Relaxed structures: PtY on amorphous HfSiO4

The learned potential PET-MAD made the oxide and the electrode by melting and quenching. DFT then relaxed the atoms toward forces of 0.1 eV/Å.

A periodic stack of oxide and electrode (Hf19O76Pt25Si19Y25), relaxed in r2SCAN:
164
Lattice="10.5 0 0 0 10.5 0 0 0 25.5059" pbc="T T T"
Si 6.848 3.729 0.093
Si 2.701 9.938 0.242
O 7.492 7.905 0.32
O 6.606 0.115 0.823
Si 3.683 7.042 0.782
O 10.271 6.064 0.886
O 5.299 6.999 0.905
O 3.906 0.169 1.021
Si 10.226 10.336 0.973
O 1.383 10.233 1.225
O 3.27 3.53 1.441
O 7.431 3.281 1.53
O 9.452 9.136 1.68
O 9.928 1.176 1.848
Si 5.292 0.297 1.85
Hf 7.522 8.979 2.034
O 3.055 7.063 2.228
O 0.11 3.369 2.322
O 5.285 1.652 2.689
Hf 0.058 5.306 2.694
Hf 8.7 2.667 2.863
O 5.522 9.52 2.867
Si 3.165 3.833 2.998
Hf 1.007 1.423 3.147
O 2.013 4.93 3.232
O 7.967 0.573 3.311
O 7.504 7.783 3.588
O 2.71 2.393 3.653
O 4.507 4.138 3.838
O 8.99 4.611 3.803
O 0.577 6.742 4.236
Hf 2.81 6.728 4.173
O 0.934 10.393 4.25
Hf 4.667 1.974 4.574
O 10.27 2.174 4.602
O 2.929 8.638 4.625
O 4.8 7.011 4.684
Si 7.575 0.916 4.836
O 7.572 2.601 4.759
Hf 4.91 9.095 5.035
O 3.592 0.413 5.093
O 6.077 0.474 5.193
Si 7.517 7.373 5.151
O 7.096 5.795 5.404
Si 10.477 6.996 5.74
O 9.024 7.695 5.674
O 2.982 5.542 5.774
O 8.72 0.477 5.905
Hf 8.47 4.283 5.862
Hf 4.889 5.219 5.886
Hf 1.983 9.875 5.879
Si 9.969 1.52 6.092
O 6.559 8.318 6.08
O 4.869 3.137 6.189
O 10.128 5.526 6.427
O 1.042 7.971 6.527
O 0.738 0.848 6.839
O 9.401 2.765 6.985
Pt 3.949 10.101 7.903
Pt 7.192 4.854 8.198
Y 4.965 2.708 8.303
Y 2.547 7.696 8.413
Y 6.15 7.999 8.405
Pt 4.523 5.627 8.557
Y 10.045 5.204 8.716
Pt 6.612 0.238 9.003
Y 1.62 1.081 8.977
Y 8.373 2.373 9.188
Y 9.191 9.387 10.017
Pt 8.242 6.883 10.301
Pt 0.328 3.075 10.431
Pt 0.613 7.189 10.411
Y 2.536 4.862 10.602
Y 4.593 0.14 10.859
Y 6.207 5.014 10.933
Pt 4.191 7.342 10.92
Pt 7.504 0.288 11.726
Pt 2.121 1.194 11.743
Pt 4.321 3.019 11.825
Pt 8.586 3.568 11.844
Y 2.012 8.855 12.365
Y 6.587 8.071 12.495
Y 10.1 5.781 12.664
Pt 9.575 8.69 12.725
Y 10.035 1.184 13.025
Pt 1.581 3.743 13.137
Y 6.622 2.449 13.466
Pt 7.292 5.346 13.644
Pt 5.16 10.35 13.568
Y 4.067 5.372 13.822
Y 3.263 1.844 14.4
Pt 7.827 10.185 14.464
Pt 3.673 8.302 14.569
Pt 9.057 3.503 14.811
Pt 1.183 7.214 14.979
Y 8.837 7.634 15.321
Pt 6.021 6.968 15.47
Pt 0.769 1.83 15.836
Y 1.033 4.615 15.768
Pt 5.741 1.959 16.171
Y 1.74 9.677 16.207
Y 5.584 9.624 16.268
Y 8.591 1.288 16.567
Pt 3.841 4.013 16.58
Y 6.741 4.559 16.605
Y 3.586 6.789 17.058
Pt 3.588 9.511 18.191
Hf 0.708 2.399 18.38
O 10.156 4.092 18.408
Y 4.406 1.868 18.615
O 9.74 1.096 18.778
O 9.552 6.674 18.817
O 7.537 4.785 18.899
Si 9.124 5.084 19.169
O 2.28 2.107 19.569
O 6.277 2.354 19.914
O 7.73 0.233 20.226
Si 9.201 0.955 20.343
Hf 5.985 4.425 20.406
Si 9.925 6.931 20.421
O 4.162 3.504 20.487
O 9.463 5.358 20.775
O 0.973 7.168 20.78
Si 6.51 1.077 20.901
O 9.087 2.486 20.883
O 5.085 0.312 20.986
Si 2.781 2.843 20.971
O 9.01 8.059 21.105
O 10.154 0.134 21.322
O 5.123 6.035 21.267
O 1.69 3.916 21.456
O 6.531 8.169 21.876
O 7.094 4.274 21.956
O 1.946 9.618 22.041
O 2.965 1.726 22.12
Si 5.32 7.21 22.349
O 7.069 1.513 22.396
O 3.93 8.097 22.438
Si 8.059 8.237 22.419
Hf 1.868 7.628 22.458
Hf 3.764 10.424 22.503
Hf 8.514 3.174 22.688
Hf 0.388 0.007 23.168
O 0.018 2.082 23.239
O 8.179 9.665 23.196
Hf 1.13 3.781 23.324
O 8.431 7.035 23.43
O 1.306 5.919 23.506
O 9.71 4.533 23.713
O 0.391 8.306 23.66
O 5.266 10.471 23.84
O 5.689 6.772 23.876
Hf 7.054 0.469 24.219
O 2.352 0.076 24.305
O 2.705 3.422 24.428
Hf 10.046 6.461 24.443
O 7.526 2.633 24.551
O 9.841 0.094 24.958
O 5.243 3.673 25.331
Si 6.478 6.755 25.296
O 7.243 5.301 25.393
O 3.366 5.691 25.442
Si 3.68 4.096 25.499
O 3.063 8.355 25.501

A periodic stack of oxide and electrode (Hf19O76Pt25Si19Y25), relaxed in r2SCAN:
164
Lattice="10.5 0 0 0 10.5 0 0 0 25.6466" pbc="T T T"
O 9.256 8.368 0.03
Si 2.03 7.446 0.087
O 6.237 1.44 0.257
O 5.059 7.207 0.286
O 3.863 0.106 0.594
O 10.332 0.612 0.579
Hf 6.448 3.516 0.559
O 6.19 9.466 0.641
O 1.754 8.795 0.91
O 4.608 4.54 0.986
Si 5.368 0.3 1.092
O 9.32 6.218 1.278
O 2.639 6.478 1.262
Hf 2.018 0.36 1.446
O 0.636 4.184 1.417
Si 5.743 8.11 1.414
Hf 2.564 4.075 1.652
O 2.615 2.156 1.851
Si 9.675 0.815 2.13
O 7.039 7.475 2.078
O 8.624 10.088 2.157
Hf 9.422 4.261 2.268
O 7.128 4.354 2.302
Hf 8.835 8.127 2.277
O 9.091 2.282 2.374
O 4.604 8.428 2.512
O 5.48 0.599 2.641
Hf 2.595 7.803 2.943
O 0.511 0.496 3.003
O 0.538 7.727 3.259
O 2.674 9.805 3.286
O 2.622 4.473 3.609
Si 6.334 4.623 3.774
O 5.335 5.927 3.754
O 9.989 4.901 4.025
O 5.545 3.264 4.096
Hf 4.808 9.974 4.111
O 8.765 8.203 4.251
O 1.34 2.438 4.739
O 3.377 7.293 4.672
Si 10.303 8.049 4.697
O 7.434 5.002 4.866
O 3.612 0.805 5.042
Si 2.239 3.761 5.019
Si 4.945 6.887 5.038
Hf 1.63 0.559 5.095
O 5.691 8.358 5.097
O 6.2 0.493 5.174
O 0.421 9.346 5.408
Si 10.295 5.221 5.586
Hf 5.164 2.173 5.757
O 10.404 6.859 5.802
O 3.475 3.421 6.028
O 1.289 4.704 5.972
O 5.341 6.118 6.431
O 9.266 4.613 6.678
Y 6.906 9.64 6.768
Hf 7.185 5.045 6.882
O 6.423 3.181 6.952
Y 10.484 8.844 7.702
Pt 4.472 0.471 7.847
Pt 1.467 0.756 7.938
Pt 2.924 8.685 7.889
Y 2.913 3.153 8.298
Pt 7.991 7.393 8.43
Y 9.684 3.38 8.558
Y 5.169 7.012 8.612
Pt 9.041 0.609 8.664
Y 6.373 2.108 9.101
Pt 7.126 4.85 9.559
Y 1.966 6.746 9.687
Pt 4.34 4.845 10.166
Y 3.531 10.031 10.262
Y 7.53 9.335 10.441
Pt 1.122 4.079 10.458
Pt 10.46 8.704 10.501
Y 0.432 1.183 11.019
Pt 3.373 2.392 11.087
Y 9.277 5.905 11.089
Pt 8.645 2.863 11.24
Pt 3.954 7.424 11.55
Pt 5.629 0.695 11.839
Pt 6.616 6.652 11.818
Y 6.128 3.646 12.264
Y 2.766 5.048 12.78
Pt 8.798 8.438 12.829
Y 1.515 8.381 12.896
Y 7.995 0.802 13.366
Y 3.286 1.313 13.565
Y 5.549 8.745 13.59
Pt 0.071 6.112 13.694
Pt 0.557 0.394 13.831
Y 10.31 3.324 14.037
Y 7.778 6.027 14.392
Pt 7.387 3.275 15.015
Pt 3.814 6.768 14.983
Pt 2.581 3.581 15.248
Y 9.528 8.979 15.569
Pt 1.877 8.972 15.739
Pt 9.312 1.321 15.873
Pt 6.875 10.055 15.899
Pt 4.706 1.26 16.144
Y 1.464 6.135 16.113
Pt 6.287 7.431 16.101
Y 5.083 4.487 16.244
Y 1.564 1.211 16.575
Y 4.26 9.071 17.104
Y 7.263 1.796 17.572
Si 4.201 2.032 18.164
O 4.873 3.567 18.644
O 2.658 1.856 18.832
O 5.204 1.248 19.428
O 3.825 9.216 19.618
O 7.631 2.68 19.823
O 2.167 6.949 20.025
O 4.774 6.844 20.26
Hf 5.712 3.079 20.419
O 1.959 4.268 20.409
Si 3.482 7.84 20.387
Hf 1.922 2.279 20.701
O 10.495 2.063 20.848
Si 1.653 5.718 21
Hf 4.592 0.158 21.056
O 7.152 5.755 21.123
O 8.593 10.485 21.327
Hf 8.634 1.946 21.392
O 4.031 2.357 21.429
O 0.107 5.918 21.403
Si 5.635 6.139 21.442
O 6.16 9.445 21.36
O 2.443 0.297 21.544
O 5.027 4.625 21.687
O 6.46 1.679 21.95
O 8.389 7.934 22.047
O 3.244 8.256 22.011
Si 7.649 9.358 22.009
Hf 8.829 6.018 22.221
O 2.631 5.821 22.367
O 8.697 3.776 22.727
O 2.018 2.798 22.794
O 5.222 6.97 22.781
O 4.455 0.102 23.24
Hf 3.817 3.751 23.154
Si 3.596 6.954 23.165
Hf 2.39 9.988 23.321
O 0.399 9.636 23.575
O 7.512 9.831 23.629
Hf 6.124 1.008 23.787
O 8.6 1.533 23.835
O 5.287 2.877 24.114
Si 9.043 3.089 24.185
O 8.953 6.106 24.178
O 3.906 5.636 24.297
Si 1.6 2.553 24.357
O 2.886 7.936 24.355
O 0.108 3.069 24.497
Hf 9.414 10.135 24.644
O 1.923 0.989 24.684
O 2.658 3.543 25.047
O 6.424 5.136 25.056
O 0.751 6.723 25.096
Si 9.663 6.778 25.427
Si 5.001 5.685 25.511
O 8.347 3.515 25.573

A periodic stack of oxide and electrode (Hf19O76Pt25Si19Y25), relaxed in r2SCAN:
164
Lattice="10.5 0 0 0 10.5 0 0 0 26.4666" pbc="T T T"
O 9.161 3.32 0.012
Hf 1.645 8.863 0.021
O 1.705 2.817 0.195
O 3.682 9.571 0.152
Si 8.739 8.694 0.254
O 8.355 10.234 0.648
O 5.602 7.62 0.709
O 1.191 0.036 0.817
Hf 7.47 3.937 0.755
O 4.138 1.484 0.959
Hf 0.052 4.231 0.976
O 2.699 7.538 1.465
O 8.462 7.776 1.528
O 7.042 1.934 1.563
Hf 1.991 1.567 1.712
Si 7.459 0.362 1.833
O 8.79 4.95 1.877
Hf 4.573 8.721 1.937
O 0.524 6.122 2.114
O 5.979 10.242 2.217
O 0.309 2.675 2.369
O 5.741 4.057 2.445
Hf 5.163 2.111 2.66
Si 1.713 7.05 2.679
O 3.167 10.086 2.746
O 3.2 2.652 3.023
Hf 9.124 6.763 3.078
O 1.013 8.505 3.077
O 8.352 0.28 3.215
O 4.65 7.487 3.556
Si 1.921 9.72 3.732
O 1.254 0.717 3.796
O 7.384 6.202 3.754
Hf 5.673 5.569 3.929
O 2.303 6.372 4.051
Hf 10.057 2.024 4.165
O 8.244 2.854 4.175
O 8.998 8.436 4.265
O 4.933 1.536 4.557
Si 8.429 9.883 4.647
O 10.08 5.591 4.675
Hf 2.957 2.219 5.029
O 2.461 9.209 5.133
O 0.954 3.079 5.165
O 6.094 4.12 5.323
O 9.429 0.464 5.431
Si 7.409 3.203 5.522
Hf 3.75 7.728 5.512
O 7.047 9.728 5.519
Hf 1.588 5.165 5.64
O 3.304 4.009 5.726
O 5.437 6.531 5.801
Si 9.327 5.403 6.119
O 7.008 1.9 6.382
O 8.547 4.003 6.391
Hf 5.434 0.505 6.582
O 8.388 6.602 6.583
O 3.448 1.202 6.67
O 2.864 6.375 6.661
O 4.817 8.987 6.715
Hf 6.822 7.866 6.925
O 0.154 5.375 7.082
Y 4.729 5.01 7.405
Y 8.647 0.909 7.704
Y 2.032 1.3 8.482
Pt 1.179 8.555 8.774
Y 9.278 6.499 8.898
Pt 8.04 9.002 8.89
Y 4.183 8.844 9.097
Pt 6.116 0.491 9.225
Pt 6.121 6.781 9.241
Pt 10.22 2.238 9.744
Pt 4.302 4.948 10.11
Pt 1.973 3.701 10.36
Y 10.048 9.924 10.619
Pt 2.36 10.291 10.661
Y 1.793 6.78 10.788
Y 4.349 2.008 10.905
Pt 9.86 4.577 11.113
Y 7.895 2.175 11.29
Y 6.806 9.003 11.471
Pt 4.577 7.193 11.602
Pt 9.268 7.308 11.688
Y 7.043 5.515 11.882
Y 1.065 1.897 12.416
Y 3.624 4.55 12.95
Y 3.458 9.689 13.068
Pt 0.702 9.164 13.219
Pt 8.979 0.537 13.343
Pt 6.184 3.308 13.461
Pt 2.572 7.115 13.603
Y 0.161 5.632 13.676
Pt 3.61 1.87 13.88
Pt 5.665 7.97 13.943
Y 8.628 8.361 14.419
Y 6.237 0.52 14.504
Y 8.823 2.931 15.038
Pt 1.346 3.206 15.008
Y 0.89 0.174 15.629
Pt 3.259 5.375 15.676
Y 6.178 5.458 15.662
Pt 0.736 7.753 15.906
Pt 8.968 5.87 15.958
Pt 3.826 0.289 16.192
Pt 8.447 0.127 16.308
Y 3.596 8.031 16.377
Pt 6.376 2.468 16.477
Pt 6.502 8.389 16.521
Y 3.631 2.985 17.036
Y 0.892 5.082 17.149
Y 8.938 8.129 17.894
Y 5.974 0.101 18.109
O 2.423 3.803 18.758
O 0.172 4.667 19.382
O 8.727 6.48 19.888
O 8.191 3.826 20.065
Si 1.643 4.208 20.078
O 8.433 9.211 20.072
Si 9.291 4.985 20.203
O 6.128 0.01 20.418
O 5.977 2.648 20.946
O 2.246 5.502 20.857
Si 7.649 10.384 20.925
O 8.342 1.334 20.976
Si 7.564 2.777 21.143
O 1.368 3.07 21.203
Hf 8.032 7.671 21.399
O 9.814 4.963 21.724
Hf 4.768 1.296 21.779
O 2.156 7.958 21.825
O 6.279 7 21.993
Si 2.32 6.394 22.203
O 2.412 0.951 22.253
O 7.652 9.547 22.38
Si 2.145 2.564 22.534
O 3.695 3.069 22.5
O 7.918 3.272 22.648
O 9.366 7.297 22.748
O 3.811 6.213 22.872
Hf 2.638 9.543 22.863
O 4.591 9.665 22.896
Si 9.982 5.83 23.07
O 1.109 5.96 23.243
Si 5.391 6.335 23.169
O 6.225 1.186 23.387
O 6.088 4.874 23.472
O 1.462 3.002 23.936
Si 7.588 4.18 23.931
Hf 6.288 9.852 23.949
O 8.904 5.142 24.127
Hf 4.973 2.824 24.164
O 5.606 7.275 24.509
O 1.977 9.12 24.579
O 3.852 1.26 24.862
O 6.915 3.293 25.129
O 3.598 4.01 25.151
Si 2.025 3.764 25.326
O 7.623 8.27 25.539
O 5.901 0.006 25.799
O 1.06 4.976 25.833
Si 6.468 7.118 25.932
Si 4.393 0.462 26.155
O 6.995 5.649 26.219
O 10.226 8.451 26.197
